Relaxed structures: P-6m2 WC(10-10) on P4/mmm MnPd(001)

2 cells of WC(10-10) on 1 of MnPd(001), with [1-21-3] along [110]; the film is strained by +0.3% and −2.2% in the plane and +0.6% along its normal. The learned potential PET-MAD placed the film on the substrate, for up to three pairs of terminations. DFT then relaxed up to 6 Å on each side of the interface, with the rest of the substrate held and the rest of the film rigid, and the same atoms of each slab alone.

The interface (10 C, 8 Mn, 8 Pd and 10 W atoms), relaxed in r2SCAN+rVV10:
36
Lattice="4.0187 0 0 0 4.0187 0 0 0 38.4" pbc="T T F"
Pd 2.009 0 6.677
Pd 0 2.009 6.677
Mn 0 0 8.476
Mn 2.009 2.009 8.476
Pd 2.009 0 10.276
Pd 0 2.009 10.276
Mn 0 0 12.076
Mn 2.009 2.009 12.076
Pd 2.009 0 13.876
Pd 0 2.009 13.876
Mn 0 0 15.68
Mn 2.01 2.01 15.68
Pd 2.01 0.001 17.449
Pd 0.001 2.01 17.449
Mn 0.001 0.001 19.303
Mn 2.01 2.01 19.303
C 1.005 1.006 20.823
C 3.015 3.015 20.823
W 3.015 1.006 21.675
W 1.005 3.015 21.675
C 2.01 0.001 23.348
C 0.001 2.01 23.348
W 0.001 0.001 24.201
W 2.01 2.01 24.201
C 1.006 1.005 25.877
C 3.015 3.014 25.877
W 3.014 1.008 26.727
W 1.004 3.017 26.727
C 2.006 0 28.405
C 4.016 2.01 28.405
W 4.017 0.004 29.268
W 2.008 2.013 29.268
C 1.002 1.008 30.971
C 3.011 3.017 30.971
W 3.013 1.01 31.721
W 1.004 3.019 31.721

The strained slab of P-6m2 WC(10-10) alone (10 C and 10 W atoms), relaxed in r2SCAN+rVV10:
20
Lattice="4.0187 0 0 0 4.0187 0 0 0 24" pbc="T T F"
C 1 1.008 6.644
C 3.009 3.017 6.644
W 3.009 1.008 7.268
W 1 3.017 7.268
C 2.004 0.003 8.976
C 4.014 2.012 8.976
W 4.014 0.003 9.821
W 2.005 2.012 9.821
C 1 1.006 11.505
C 3.01 3.016 11.505
W 3.008 1.009 12.355
W 0.999 3.019 12.355
C 2.001 0.002 14.033
C 4.01 2.011 14.033
W 4.012 0.005 14.896
W 2.002 2.015 14.896
C 0.996 1.009 16.599
C 3.006 3.019 16.599
W 3.007 1.011 17.348
W 0.998 3.021 17.348
